Relaxed structures: Fm-3m Pt(111) on I4/mmm NbGa3(101)

8 cells of Pt(111) on 3 of NbGa3(101), with [12-3] along [1-3-1]; the film is strained by +1.8% and −1.7% in the plane and +0.1% along its normal. The learned potential PET-MAD placed the film on the substrate, for up to three pairs of terminations. DFT then relaxed up to 6 Å on each side of the interface, with the rest of the substrate held and the rest of the film rigid, and the same atoms of each slab alone.

The strained slab of Fm-3m Pt(111) alone (Pt48), relaxed in r2SCAN+rVV10:
48
Lattice="5.6684 4.738 0 -5.6684 4.738 0 0 0 25.6" pbc="T T F"
Pt 0.468 1.316 7.206
Pt -3.783 3.685 7.206
Pt -0.949 3.686 7.206
Pt 1.885 3.685 7.206
Pt -2.366 6.054 7.206
Pt 0.468 6.054 7.206
Pt 3.302 6.054 7.206
Pt -0.949 8.424 7.206
Pt -0.95 2.061 9.476
Pt 1.885 2.061 9.476
Pt -5.201 4.43 9.476
Pt -2.367 4.43 9.476
Pt 0.467 4.43 9.476
Pt 3.302 4.43 9.476
Pt -0.95 6.799 9.476
Pt 1.884 6.799 9.476
Pt -2.367 2.831 11.698
Pt 0.467 2.831 11.698
Pt 3.301 2.831 11.698
Pt -3.784 5.2 11.698
Pt -0.95 5.2 11.698
Pt 1.884 5.2 11.698
Pt 4.718 5.2 11.698
Pt 0.467 7.569 11.698
Pt 0.467 1.241 13.922
Pt -3.784 3.61 13.922
Pt -0.95 3.61 13.922
Pt 1.884 3.61 13.922
Pt -2.367 5.979 13.922
Pt 0.467 5.979 13.922
Pt 3.301 5.979 13.922
Pt -0.95 8.348 13.922
Pt -0.947 2.018 16.17
Pt 1.887 2.018 16.17
Pt -5.198 4.387 16.17
Pt -2.364 4.387 16.17
Pt 0.47 4.387 16.17
Pt 3.304 4.387 16.17
Pt -0.947 6.756 16.17
Pt 1.887 6.756 16.17
Pt -2.362 2.799 18.458
Pt 0.472 2.799 18.458
Pt 3.307 2.799 18.458
Pt -3.779 5.168 18.458
Pt -0.945 5.168 18.458
Pt 1.889 5.168 18.458
Pt 4.724 5.168 18.458
Pt 0.472 7.537 18.458

The interface (Ga36Nb12Pt48), relaxed in r2SCAN+rVV10:
96
Lattice="5.6684 4.738 0 -5.6684 4.738 0 0 0 40.32" pbc="T T F"
Ga 0.001 0.602 7.155
Ga -1.889 5.34 7.155
Ga 1.89 5.34 7.155
Nb -3.777 3.519 8.094
Nb 0.001 3.519 8.094
Nb 3.78 3.519 8.094
Ga -1.887 1.581 8.653
Ga 1.892 1.581 8.653
Ga 0.003 6.319 8.653
Ga -1.887 4.323 9.749
Ga 1.892 4.323 9.749
Ga 0.003 9.061 9.749
Ga 0 2.233 10.576
Ga -1.889 6.971 10.576
Ga 1.889 6.971 10.576
Nb -3.779 4.956 11.516
Nb 0 4.956 11.516
Nb 3.779 4.956 11.516
Ga -1.89 2.963 12.339
Ga 1.889 2.963 12.339
Ga 0 7.701 12.339
Ga 0 0.971 13.206
Ga -1.889 5.708 13.206
Ga 1.89 5.708 13.206
Ga -3.779 3.716 14.072
Ga 0 3.716 14.072
Ga 3.779 3.716 14.072
Nb -1.889 1.715 14.928
Nb 1.889 1.718 14.928
Nb 0.001 6.456 14.928
Ga -1.889 4.465 15.845
Ga 1.892 4.472 15.847
Ga -0.002 9.209 15.847
Ga -1.889 7.21 16.632
Ga -0.003 2.437 16.653
Ga 1.892 7.175 16.654
Ga -3.782 5.206 17.584
Ga 0.004 5.205 17.585
Ga 3.779 5.22 17.638
Nb -1.889 3.154 18.316
Nb 1.882 3.15 18.315
Nb 0.007 7.888 18.316
Ga -1.889 6.105 19.373
Ga 0.051 1.271 19.552
Ga 1.837 6.009 19.553
Ga 3.778 3.994 19.947
Ga -3.735 4.024 19.973
Ga -0.043 4.02 19.974
Pt 2.322 2.525 21.462
Pt -1.892 4.869 21.541
Pt -0.441 7.263 21.465
Pt -0.493 2.478 21.842
Pt 2.373 7.216 21.839
Pt -4.809 4.91 21.894
Pt 1.021 4.91 21.899
Pt 3.774 4.921 22.092
Pt -3.278 5.644 24.022
Pt -0.511 5.644 24.024
Pt 3.774 3.232 24.103
Pt -1.895 3.292 24.117
Pt 0.978 3.274 24.11
Pt 0.901 8.012 24.108
Pt -0.446 0.932 24.224
Pt 2.327 5.671 24.225
Pt -1.895 6.407 26.328
Pt -1.894 1.69 26.418
Pt 0.971 1.686 26.375
Pt 2.357 4.041 26.387
Pt -3.313 4.052 26.363
Pt -0.477 4.053 26.364
Pt 0.908 6.424 26.375
Pt -0.478 8.779 26.387
Pt -0.477 2.456 28.607
Pt 2.357 2.456 28.607
Pt -4.728 4.825 28.607
Pt -1.894 4.825 28.607
Pt 0.94 4.825 28.607
Pt 3.774 4.825 28.607
Pt -0.477 7.194 28.607
Pt 2.357 7.194 28.607
Pt -0.474 0.864 30.855
Pt -1.891 3.233 30.855
Pt 0.943 3.233 30.855
Pt 3.777 3.233 30.855
Pt -3.308 5.602 30.855
Pt -0.474 5.602 30.855
Pt 2.36 5.602 30.855
Pt 0.943 7.971 30.855
Pt -1.889 1.645 33.142
Pt 0.945 1.645 33.142
Pt -3.306 4.014 33.142
Pt -0.472 4.014 33.142
Pt 2.362 4.014 33.142
Pt -1.889 6.383 33.142
Pt 0.945 6.383 33.142
Pt -0.472 8.752 33.142
